Relaxed structures: Pm-3m TaIr3(100) on Imma MgB7(010)

6 cells of TaIr3(100) on 2 of MgB7(010), with [010] along [001]; the film is strained by +4.1% and +2.1% in the plane and −2.0% along its normal. The learned potential PET-MAD placed the film on the substrate, for up to three pairs of terminations. DFT then relaxed up to 6 Å on each side of the interface, with the rest of the substrate held and the rest of the film rigid, and the same atoms of each slab alone.

The interface (224 B, 54 Ir, 32 Mg and 18 Ta atoms), relaxed in r2SCAN+rVV10:
328
Lattice="0 8.0925 0 -11.909 0 0 0 0 44.8" pbc="T T F"
Mg -7.411 1.989 6.686
Mg -1.456 1.989 6.686
Mg -5.974 5.217 7.157
Mg -0.02 5.217 7.157
B -5.965 7.854 7.599
B -0.011 7.854 7.599
B -8.909 4.261 7.67
B -2.955 4.261 7.67
B -11.88 3.065 7.912
B -5.925 3.065 7.912
B -8.952 0.984 8.057
B -2.997 0.984 8.057
B -10.451 0.353 8.45
B -4.497 0.353 8.45
B -11.883 1.389 8.358
B -5.928 1.389 8.358
B -8.94 2.672 8.36
B -2.985 2.672 8.36
B -7.411 0.346 8.454
B -1.456 0.346 8.454
B -10.388 3.699 8.455
B -7.455 3.698 8.485
B -4.434 3.699 8.455
B -1.501 3.698 8.485
B -9.858 5.392 8.648
B -3.904 5.392 8.648
B -7.998 5.39 8.658
B -2.043 5.39 8.658
B -10.96 6.776 8.672
B -6.895 6.773 8.678
B -5.006 6.776 8.672
B -0.94 6.773 8.678
B -10.977 1.325 9.943
B -5.022 1.325 9.943
B -6.882 1.327 9.954
B -0.928 1.327 9.954
B -9.859 2.719 9.955
B -7.999 2.719 9.973
B -3.904 2.719 9.955
B -2.045 2.719 9.973
B -10.394 4.409 10.117
B -7.463 4.406 10.133
B -4.439 4.409 10.117
B -1.508 4.406 10.133
B -10.438 7.732 10.118
B -7.427 7.734 10.124
B -4.483 7.732 10.118
B -1.473 7.734 10.124
B -8.93 5.47 10.17
B -2.976 5.47 10.17
B -5.954 6.676 10.184
B 0.001 6.676 10.184
B -11.907 4.97 10.803
B -5.953 4.97 10.803
B -8.931 7.168 10.808
B -2.977 7.168 10.808
B -11.908 0.204 11.02
B -5.953 0.204 11.02
B -8.932 3.841 11.021
B -2.978 3.841 11.021
Mg -8.932 1.097 11.886
Mg -2.977 1.097 11.886
Mg -5.955 2.95 11.886
Mg 0 2.95 11.886
Mg -10.42 6.069 11.886
Mg -7.443 6.069 11.886
Mg -4.466 6.069 11.886
Mg -1.489 6.069 11.886
B -5.955 0.198 12.757
B 0 0.198 12.757
B -8.932 3.848 12.757
B -2.977 3.848 12.757
B -5.955 4.98 13.014
B 0 4.98 13.014
B -8.932 7.159 13.014
B -2.977 7.159 13.014
B -8.932 5.473 13.629
B -2.977 5.473 13.629
B -5.955 6.666 13.629
B 0 6.666 13.629
B -10.403 4.408 13.676
B -7.461 4.408 13.676
B -4.448 4.408 13.676
B -1.506 4.408 13.676
B -10.438 7.731 13.676
B -7.426 7.731 13.676
B -4.483 7.731 13.676
B -1.471 7.731 13.676
B -10.982 1.322 13.824
B -6.881 1.322 13.824
B -5.027 1.322 13.824
B -0.927 1.322 13.824
B -9.859 2.724 13.824
B -8.005 2.724 13.824
B -3.904 2.724 13.824
B -2.05 2.724 13.824
B -9.859 5.368 15.156
B -8.005 5.368 15.156
B -3.904 5.368 15.156
B -2.05 5.368 15.156
B -10.982 6.771 15.156
B -6.881 6.771 15.156
B -5.027 6.771 15.156
B -0.927 6.771 15.156
B -10.438 0.361 15.305
B -7.426 0.361 15.305
B -4.483 0.361 15.305
B -1.471 0.361 15.305
B -10.403 3.685 15.305
B -7.461 3.685 15.305
B -4.448 3.685 15.305
B -1.506 3.685 15.305
B -5.955 1.427 15.351
B 0 1.427 15.351
B -8.932 2.619 15.351
B -2.977 2.619 15.351
B -8.932 0.934 15.966
B -2.977 0.934 15.966
B -5.955 3.113 15.966
B 0 3.113 15.966
B -8.932 4.244 16.223
B -2.977 4.244 16.223
B -5.955 7.894 16.223
B 0 7.894 16.223
Mg -10.42 2.023 17.094
Mg -7.443 2.023 17.094
Mg -4.466 2.023 17.094
Mg -1.489 2.023 17.094
Mg -5.955 5.143 17.094
Mg 0 5.143 17.094
Mg -8.932 6.996 17.094
Mg -2.977 6.996 17.094
B -8.932 4.244 17.965
B -2.977 4.244 17.965
B -5.955 7.894 17.965
B 0 7.894 17.965
B -8.932 0.934 18.222
B -2.977 0.934 18.222
B -5.955 3.113 18.222
B 0 3.113 18.222
B -5.955 1.427 18.837
B 0 1.427 18.837
B -8.932 2.619 18.837
B -2.977 2.619 18.837
B -10.438 0.361 18.884
B -7.426 0.361 18.884
B -4.484 0.361 18.884
B -1.471 0.361 18.884
B -10.403 3.685 18.884
B -7.461 3.685 18.884
B -4.448 3.685 18.884
B -1.506 3.685 18.884
B -9.859 5.368 19.032
B -8.005 5.368 19.032
B -3.904 5.368 19.032
B -2.05 5.368 19.032
B -10.982 6.771 19.032
B -6.881 6.771 19.032
B -5.027 6.771 19.032
B -0.927 6.771 19.032
B -10.982 1.322 20.364
B -6.881 1.322 20.364
B -5.027 1.322 20.364
B -0.927 1.322 20.364
B -9.859 2.724 20.364
B -8.005 2.724 20.364
B -3.904 2.724 20.364
B -2.05 2.724 20.364
B -10.403 4.408 20.513
B -7.461 4.408 20.513
B -4.448 4.408 20.513
B -1.506 4.408 20.513
B -10.438 7.731 20.513
B -7.426 7.731 20.513
B -4.483 7.731 20.513
B -1.471 7.731 20.513
B -8.932 5.473 20.559
B -2.977 5.473 20.559
B -5.955 6.666 20.559
B 0 6.666 20.559
B -5.955 4.98 21.174
B 0 4.98 21.174
B -8.932 7.159 21.174
B -2.977 7.159 21.174
B -5.955 0.198 21.431
B 0 0.198 21.431
B -8.932 3.848 21.431
B -2.977 3.848 21.431
Mg -8.932 1.097 22.302
Mg -2.977 1.097 22.302
Mg -5.955 2.95 22.302
Mg 0 2.95 22.302
Mg -10.42 6.069 22.302
Mg -7.443 6.069 22.302
Mg -4.466 6.069 22.302
Mg -1.489 6.069 22.302
B -2.974 3.814 23.143
B -5.954 0.214 23.191
B 0 0.21 23.194
B -8.939 3.816 23.188
B -5.957 4.969 23.442
B 0 4.976 23.394
B -8.93 7.157 23.447
B -2.977 7.157 23.439
B -4.43 4.378 24.039
B -1.509 4.385 24.037
B -8.934 5.444 24.036
B -2.966 5.442 23.987
B -11.902 6.672 24.04
B -10.42 4.396 24.08
B -7.468 4.391 24.119
B -5.955 6.667 24.061
B -10.441 7.739 24.107
B -7.414 7.728 24.108
B -4.484 7.738 24.113
B -1.466 7.729 24.117
B -3.885 2.675 24.233
B -2.03 2.691 24.228
B -11.001 1.321 24.3
B -6.885 1.321 24.289
B -5.028 1.315 24.28
B -0.926 1.306 24.284
B -9.892 2.714 24.27
B -8.017 2.709 24.296
B -9.907 5.35 25.522
B -2 5.334 25.469
B -3.906 5.351 25.492
B -10.989 6.747 25.546
B -4.292 3.627 25.601
B -7.998 5.342 25.553
B -0.914 6.726 25.56
B -6.886 6.755 25.569
B -5.022 6.763 25.586
B -10.464 3.711 25.726
B -1.503 3.664 25.658
B -1.471 0.343 25.785
B -10.482 0.366 25.784
B -7.399 0.372 25.763
B -4.479 0.368 25.776
B -2.914 2.569 25.795
B -8.935 2.671 25.831
B -7.513 3.69 25.791
B -5.947 1.385 25.853
B -0.066 1.363 25.889
B -0.116 3.111 26.34
B -8.888 1.049 26.363
B -6.102 2.994 26.431
B -2.953 0.98 26.494
B -2.842 4.249 26.586
B -9.02 4.262 26.683
B -11.905 7.784 26.723
B -5.955 7.869 26.701
Mg -8.966 6.986 26.769
Mg -2.851 6.827 26.996
Mg -10.493 2.209 27.393
Ir -4.933 4.372 27.372
Mg -4.658 1.865 27.982
Ir -6.757 0.313 28.75
Ir -8.427 2.499 28.674
Ir -0.756 2.548 28.69
Ir -10.536 4.517 28.669
Ir -2.679 4.525 28.726
Ir -0.617 6.521 28.712
Ir -10.608 0.232 28.802
Ir -2.605 0.574 28.794
Ir -4.776 6.621 28.816
Ir -6.788 4.622 28.928
Ir -8.661 6.466 29.117
Ta -10.616 2.48 30.385
Ta -2.652 6.567 30.442
Ir -4.682 0.568 30.54
Ta -2.725 2.531 30.547
Ir -0.726 4.485 30.53
Ir -8.648 0.547 30.609
Ir -0.669 0.47 30.562
Ta -6.667 2.477 30.567
Ir -4.658 4.566 30.569
Ta -10.727 6.466 30.62
Ir -8.722 4.389 30.668
Ta -6.604 6.612 30.659
Ir -10.639 0.469 32.531
Ir -6.645 0.496 32.531
Ir -2.7 0.473 32.484
Ir -8.652 2.476 32.528
Ir -4.68 2.512 32.493
Ir -0.718 2.487 32.473
Ir -10.659 4.488 32.541
Ir -6.661 4.506 32.51
Ir -2.696 4.515 32.497
Ir -8.664 6.538 32.512
Ir -4.654 6.544 32.537
Ir -0.735 6.531 32.522
Ta -10.638 2.493 34.332
Ta -6.669 2.493 34.332
Ta -2.699 2.493 34.332
Ta -10.638 6.539 34.332
Ta -6.669 6.539 34.332
Ta -2.699 6.539 34.332
Ir -8.652 0.469 34.393
Ir -4.682 0.469 34.393
Ir -0.713 0.469 34.393
Ir -8.652 4.515 34.393
Ir -4.682 4.515 34.393
Ir -0.713 4.515 34.393
Ir -10.633 0.465 36.335
Ir -6.664 0.465 36.335
Ir -2.694 0.465 36.335
Ir -8.651 2.492 36.327
Ir -4.681 2.492 36.327
Ir -0.712 2.492 36.327
Ir -10.633 4.511 36.335
Ir -6.664 4.511 36.335
Ir -2.694 4.511 36.335
Ir -8.651 6.539 36.327
Ir -4.681 6.539 36.327
Ir -0.712 6.539 36.327
Ta -10.636 2.493 38.109
Ta -6.667 2.493 38.109
Ta -2.697 2.493 38.109
Ta -10.636 6.54 38.109
Ta -6.667 6.54 38.109
Ta -2.697 6.54 38.109
Ir -8.646 0.463 38.159
Ir -4.676 0.463 38.159
Ir -0.707 0.463 38.159
Ir -8.646 4.51 38.159
Ir -4.676 4.51 38.159
Ir -0.707 4.51 38.159

The strained slab of Pm-3m TaIr3(100) alone (54 Ir and 18 Ta atoms), relaxed in r2SCAN+rVV10:
72
Lattice="0 8.0925 0 -11.909 0 0 0 0 22.4" pbc="T T F"
Ir -10.625 0.51 6.539
Ir -6.655 0.51 6.539
Ir -2.685 0.51 6.539
Ir -8.64 2.533 6.543
Ir -4.67 2.533 6.543
Ir -0.701 2.533 6.543
Ir -10.625 4.556 6.539
Ir -6.655 4.556 6.539
Ir -2.685 4.556 6.539
Ir -8.64 6.58 6.543
Ir -4.67 6.58 6.543
Ir -0.701 6.58 6.543
Ta -10.625 2.534 8.209
Ta -6.655 2.534 8.209
Ta -2.686 2.534 8.209
Ta -10.625 6.58 8.209
Ta -6.655 6.58 8.209
Ta -2.686 6.58 8.209
Ir -8.64 0.51 8.326
Ir -4.67 0.51 8.326
Ir -0.701 0.51 8.326
Ir -8.64 4.556 8.326
Ir -4.67 4.556 8.326
Ir -0.701 4.556 8.326
Ir -10.625 0.51 10.243
Ir -6.655 0.51 10.243
Ir -2.685 0.51 10.243
Ir -8.64 2.533 10.245
Ir -4.67 2.533 10.245
Ir -0.701 2.533 10.245
Ir -10.625 4.556 10.243
Ir -6.655 4.556 10.243
Ir -2.685 4.556 10.243
Ir -8.64 6.579 10.245
Ir -4.67 6.579 10.245
Ir -0.701 6.579 10.245
Ir -8.64 0.51 12.117
Ir -4.67 0.51 12.117
Ir -0.7 0.51 12.117
Ta -10.626 2.534 12.056
Ta -6.656 2.534 12.056
Ta -2.687 2.534 12.056
Ir -8.64 4.556 12.117
Ir -4.67 4.556 12.117
Ir -0.7 4.556 12.117
Ta -10.626 6.58 12.056
Ta -6.656 6.58 12.056
Ta -2.687 6.58 12.056
Ir -10.621 0.506 14.059
Ir -6.651 0.506 14.059
Ir -2.681 0.506 14.059
Ir -8.638 2.533 14.051
Ir -4.669 2.533 14.051
Ir -0.699 2.533 14.051
Ir -10.621 4.552 14.059
Ir -6.651 4.552 14.059
Ir -2.681 4.552 14.059
Ir -8.638 6.58 14.051
Ir -4.669 6.58 14.051
Ir -0.699 6.58 14.051
Ta -10.624 2.534 15.833
Ta -6.654 2.534 15.833
Ta -2.684 2.534 15.833
Ta -10.624 6.58 15.833
Ta -6.654 6.58 15.833
Ta -2.684 6.58 15.833
Ir -8.633 0.504 15.883
Ir -4.664 0.504 15.883
Ir -0.694 0.504 15.883
Ir -8.633 4.551 15.883
Ir -4.664 4.551 15.883
Ir -0.694 4.551 15.883

The interface (224 B, 54 Ir, 32 Mg and 18 Ta atoms), relaxed in r2SCAN+rVV10:
328
Lattice="0 8.0925 0 -11.909 0 0 0 0 44.8" pbc="T T F"
Mg -7.411 1.989 6.699
Mg -1.456 1.989 6.699
Mg -5.974 5.217 7.17
Mg -0.02 5.217 7.17
B -5.965 7.854 7.612
B -0.011 7.854 7.612
B -8.909 4.261 7.683
B -2.955 4.261 7.683
B -11.88 3.065 7.925
B -5.925 3.065 7.925
B -8.952 0.984 8.07
B -2.997 0.984 8.07
B -11.883 1.389 8.371
B -5.928 1.389 8.371
B -8.94 2.672 8.373
B -2.985 2.672 8.373
B -7.411 0.346 8.467
B -1.456 0.346 8.467
B -10.451 0.353 8.463
B -4.497 0.353 8.463
B -10.388 3.699 8.468
B -7.455 3.698 8.498
B -4.434 3.699 8.468
B -1.501 3.698 8.498
B -9.858 5.392 8.661
B -7.998 5.39 8.671
B -3.904 5.392 8.661
B -2.043 5.39 8.671
B -10.96 6.776 8.685
B -6.895 6.773 8.692
B -5.006 6.776 8.685
B -0.94 6.773 8.692
B -10.977 1.325 9.956
B -6.882 1.327 9.967
B -5.022 1.325 9.956
B -0.928 1.327 9.967
B -9.859 2.719 9.968
B -7.999 2.719 9.986
B -3.904 2.719 9.968
B -2.045 2.719 9.986
B -10.394 4.409 10.13
B -7.463 4.406 10.146
B -4.439 4.409 10.13
B -1.508 4.406 10.146
B -10.438 7.732 10.132
B -7.427 7.734 10.138
B -4.483 7.732 10.132
B -1.473 7.734 10.138
B -8.93 5.47 10.183
B -2.976 5.47 10.183
B -5.954 6.676 10.197
B 0.001 6.676 10.197
B -11.907 4.97 10.817
B -5.953 4.97 10.817
B -8.931 7.168 10.821
B -2.977 7.168 10.821
B -11.908 0.204 11.033
B -5.953 0.204 11.033
B -8.932 3.841 11.034
B -2.978 3.841 11.034
Mg -8.932 1.097 11.899
Mg -2.977 1.097 11.899
Mg -5.955 2.95 11.899
Mg 0 2.95 11.899
Mg -10.42 6.069 11.899
Mg -7.443 6.069 11.899
Mg -4.466 6.069 11.899
Mg -1.489 6.069 11.899
B -5.955 0.198 12.77
B 0 0.198 12.77
B -8.932 3.848 12.77
B -2.977 3.848 12.77
B -5.955 4.98 13.027
B 0 4.98 13.027
B -8.932 7.159 13.027
B -2.977 7.159 13.027
B -8.932 5.473 13.642
B -2.977 5.473 13.642
B -5.955 6.666 13.642
B 0 6.666 13.642
B -10.403 4.408 13.689
B -7.461 4.408 13.689
B -4.448 4.408 13.689
B -1.506 4.408 13.689
B -10.438 7.731 13.689
B -7.426 7.731 13.689
B -4.483 7.731 13.689
B -1.471 7.731 13.689
B -10.982 1.322 13.837
B -6.881 1.322 13.837
B -5.027 1.322 13.837
B -0.927 1.322 13.837
B -9.859 2.724 13.837
B -8.005 2.724 13.837
B -3.904 2.724 13.837
B -2.05 2.724 13.837
B -9.859 5.368 15.17
B -8.005 5.368 15.17
B -3.904 5.368 15.17
B -2.05 5.368 15.17
B -10.982 6.771 15.17
B -6.881 6.771 15.17
B -5.027 6.771 15.17
B -0.927 6.771 15.17
B -10.438 0.361 15.318
B -7.426 0.361 15.318
B -4.483 0.361 15.318
B -1.471 0.361 15.318
B -10.403 3.685 15.318
B -7.461 3.685 15.318
B -4.448 3.685 15.318
B -1.506 3.685 15.318
B -5.955 1.427 15.364
B 0 1.427 15.364
B -8.932 2.619 15.364
B -2.977 2.619 15.364
B -8.932 0.934 15.98
B -2.977 0.934 15.98
B -5.955 3.113 15.98
B 0 3.113 15.98
B -8.932 4.244 16.236
B -2.977 4.244 16.236
B -5.955 7.894 16.236
B 0 7.894 16.236
Mg -10.42 2.023 17.107
Mg -7.443 2.023 17.107
Mg -4.466 2.023 17.107
Mg -1.489 2.023 17.107
Mg -5.955 5.143 17.107
Mg 0 5.143 17.107
Mg -8.932 6.996 17.107
Mg -2.977 6.996 17.107
B -8.932 4.244 17.979
B -2.977 4.244 17.979
B -5.955 7.894 17.979
B 0 7.894 17.979
B -8.932 0.934 18.235
B -2.977 0.934 18.235
B -5.955 3.113 18.235
B 0 3.113 18.235
B -10.438 0.361 18.897
B -7.426 0.361 18.897
B -4.484 0.361 18.897
B -1.471 0.361 18.897
B -5.955 1.427 18.851
B 0 1.427 18.851
B -8.932 2.619 18.851
B -2.977 2.619 18.851
B -10.403 3.685 18.897
B -7.461 3.685 18.897
B -4.448 3.685 18.897
B -1.506 3.685 18.897
B -9.859 5.368 19.045
B -8.005 5.368 19.045
B -3.904 5.368 19.045
B -2.05 5.368 19.045
B -10.982 6.771 19.045
B -6.881 6.771 19.045
B -5.027 6.771 19.045
B -0.927 6.771 19.045
B -10.982 1.322 20.378
B -6.881 1.322 20.378
B -5.027 1.322 20.378
B -0.927 1.322 20.378
B -9.859 2.724 20.378
B -8.005 2.724 20.378
B -3.904 2.724 20.378
B -2.05 2.724 20.378
B -10.403 4.408 20.526
B -7.461 4.408 20.526
B -4.448 4.408 20.526
B -1.506 4.408 20.526
B -10.438 7.731 20.526
B -7.426 7.731 20.526
B -4.483 7.731 20.526
B -1.471 7.731 20.526
B -8.932 5.473 20.572
B -2.977 5.473 20.572
B -5.955 6.666 20.572
B 0 6.666 20.572
B -5.955 4.98 21.188
B 0 4.98 21.188
B -8.932 7.159 21.188
B -2.977 7.159 21.188
B -5.955 0.198 21.444
B 0 0.198 21.444
B -8.932 3.848 21.444
B -2.977 3.848 21.444
Mg -8.932 1.097 22.315
Mg -2.977 1.097 22.315
Mg -5.955 2.95 22.315
Mg 0 2.95 22.315
Mg -10.42 6.069 22.315
Mg -7.443 6.069 22.315
Mg -4.466 6.069 22.315
Mg -1.489 6.069 22.315
B -11.896 0.202 23.225
B -5.965 0.205 23.225
B -8.932 3.79 23.18
B -2.99 3.788 23.159
B -11.906 4.963 23.408
B -5.96 4.96 23.425
B -2.975 7.153 23.428
B -8.928 7.139 23.514
B -1.515 4.361 24.041
B -2.973 5.421 23.973
B -10.411 4.363 24.087
B -7.455 4.355 24.105
B -4.456 4.357 24.062
B -8.926 5.412 24.059
B -11.896 6.661 24.054
B -5.957 6.655 24.051
B -4.479 7.732 24.108
B -1.468 7.726 24.126
B -2.052 2.673 24.247
B -10.436 7.718 24.174
B -7.416 7.713 24.176
B -5.037 1.307 24.311
B -0.921 1.3 24.31
B -9.87 2.665 24.252
B -7.996 2.665 24.265
B -3.92 2.674 24.272
B -10.994 1.295 24.352
B -6.863 1.297 24.365
B -3.891 5.313 25.45
B -2.004 5.308 25.448
B -5.006 6.725 25.53
B -0.935 6.702 25.527
B -9.895 5.285 25.554
B -7.955 5.268 25.553
B -11.011 6.707 25.594
B -6.84 6.702 25.583
B -4.361 3.644 25.71
B -1.515 3.644 25.673
B -10.45 3.66 25.694
B -4.445 0.369 25.759
B -1.477 0.356 25.8
B -8.909 2.58 25.752
B -2.949 2.576 25.815
B -7.458 3.611 25.751
B -10.508 0.339 25.922
B -7.335 0.347 25.899
B -0.069 1.35 25.947
B -5.894 1.385 25.973
B -0.138 3.149 26.437
B -2.993 0.998 26.511
B -6.04 3.063 26.539
B -2.89 4.236 26.542
B -8.846 1.07 26.599
B -8.916 4.12 26.65
Mg -8.928 6.904 26.725
B -5.792 7.756 26.695
Mg -2.868 6.864 26.845
B -0.109 7.683 26.754
Mg -10.448 2.36 27.366
Ir -4.818 4.768 27.516
Ta -7.105 0.478 28.545
Ir -0.726 2.78 28.643
Mg -4.847 2.469 28.654
Ir -8.503 2.717 28.723
Ir -4.883 7.164 28.664
Ta -6.977 4.801 28.818
Ta -10.679 4.864 28.771
Ir -0.758 6.782 28.788
Ta -10.649 0.326 28.902
Ta -2.615 0.638 28.877
Ta -2.605 4.721 28.894
Ir -8.725 6.696 29.126
Ir -10.675 2.667 30.533
Ir -4.779 4.776 30.484
Ir -2.746 2.704 30.568
Ir -2.752 6.767 30.634
Ir -8.663 0.74 30.713
Ir -4.717 0.701 30.724
Ir -0.724 0.691 30.695
Ir -6.722 2.717 30.699
Ir -8.784 4.631 30.73
Ir -0.676 4.689 30.656
Ir -6.646 6.827 30.712
Ir -10.748 6.695 30.755
Ir -0.738 2.693 32.542
Ir -4.714 2.75 32.503
Ta -10.685 0.7 32.609
Ta -6.705 0.69 32.607
Ta -2.758 0.684 32.574
Ir -8.722 2.677 32.582
Ta -10.69 4.674 32.642
Ta -6.694 4.718 32.557
Ta -2.762 4.721 32.568
Ir -8.684 6.745 32.559
Ir -4.703 6.71 32.553
Ir -0.784 6.725 32.583
Ir -8.699 0.673 34.436
Ir -4.729 0.673 34.436
Ir -0.759 0.673 34.436
Ir -10.682 2.695 34.44
Ir -6.713 2.695 34.44
Ir -2.743 2.695 34.44
Ir -8.699 4.72 34.436
Ir -4.729 4.72 34.436
Ir -0.759 4.72 34.436
Ir -10.682 6.741 34.44
Ir -6.713 6.741 34.44
Ir -2.743 6.741 34.44
Ta -10.679 0.675 36.437
Ta -6.709 0.675 36.437
Ta -2.74 0.675 36.437
Ir -8.698 2.693 36.382
Ir -4.728 2.693 36.382
Ir -0.758 2.693 36.382
Ta -10.679 4.721 36.437
Ta -6.709 4.721 36.437
Ta -2.74 4.721 36.437
Ir -8.698 6.74 36.382
Ir -4.728 6.74 36.382
Ir -0.758 6.74 36.382
Ir -8.693 0.668 38.14
Ir -4.723 0.668 38.14
Ir -0.754 0.668 38.14
Ir -10.681 2.697 38.149
Ir -6.711 2.697 38.149
Ir -2.741 2.697 38.149
Ir -8.693 4.715 38.14
Ir -4.723 4.715 38.14
Ir -0.754 4.715 38.14
Ir -10.681 6.743 38.149
Ir -6.711 6.743 38.149
Ir -2.741 6.743 38.149

The strained slab of Pm-3m TaIr3(100) alone (54 Ir and 18 Ta atoms), relaxed in r2SCAN+rVV10:
72
Lattice="0 8.0925 0 -11.909 0 0 0 0 22.4" pbc="T T F"
Ta -10.683 0.636 6.608
Ta -6.712 0.635 6.608
Ta -2.742 0.635 6.609
Ir -8.696 2.654 6.572
Ir -4.727 2.653 6.572
Ir -0.757 2.652 6.572
Ta -10.681 4.681 6.608
Ta -6.713 4.681 6.609
Ta -2.743 4.682 6.608
Ir -8.696 6.699 6.572
Ir -4.726 6.699 6.572
Ir -0.757 6.699 6.572
Ir -8.697 0.631 8.366
Ir -4.727 0.631 8.366
Ir -0.757 0.631 8.366
Ir -10.681 2.655 8.379
Ir -6.712 2.655 8.379
Ir -2.742 2.655 8.379
Ir -8.697 4.678 8.366
Ir -4.727 4.677 8.366
Ir -0.757 4.677 8.365
Ir -10.681 6.701 8.379
Ir -6.712 6.702 8.379
Ir -2.742 6.701 8.379
Ta -10.681 0.632 10.348
Ta -6.712 0.632 10.348
Ta -2.742 0.633 10.348
Ir -8.696 2.655 10.303
Ir -4.727 2.655 10.303
Ir -0.757 2.655 10.303
Ta -10.682 4.679 10.348
Ta -6.712 4.679 10.348
Ta -2.742 4.679 10.348
Ir -8.697 6.702 10.303
Ir -4.727 6.702 10.303
Ir -0.757 6.702 10.303
Ir -8.698 0.633 12.17
Ir -4.728 0.633 12.17
Ir -0.758 0.633 12.17
Ir -10.681 2.654 12.175
Ir -6.712 2.654 12.175
Ir -2.742 2.654 12.175
Ir -8.698 4.679 12.17
Ir -4.728 4.679 12.17
Ir -0.758 4.679 12.17
Ir -10.681 6.701 12.175
Ir -6.712 6.701 12.175
Ir -2.742 6.701 12.175
Ir -8.697 2.653 14.116
Ir -4.727 2.653 14.116
Ir -0.757 2.653 14.116
Ir -8.697 6.699 14.116
Ir -4.727 6.699 14.116
Ir -0.757 6.699 14.116
Ta -10.678 0.634 14.171
Ta -6.708 0.634 14.171
Ta -2.739 0.634 14.171
Ta -10.678 4.681 14.171
Ta -6.708 4.681 14.171
Ta -2.739 4.681 14.171
Ir -8.692 0.628 15.875
Ir -4.723 0.628 15.875
Ir -0.753 0.628 15.875
Ir -10.68 2.657 15.883
Ir -6.71 2.657 15.883
Ir -2.74 2.657 15.883
Ir -8.692 4.675 15.875
Ir -4.723 4.675 15.875
Ir -0.753 4.675 15.875
Ir -10.68 6.703 15.883
Ir -6.71 6.703 15.883
Ir -2.74 6.703 15.883
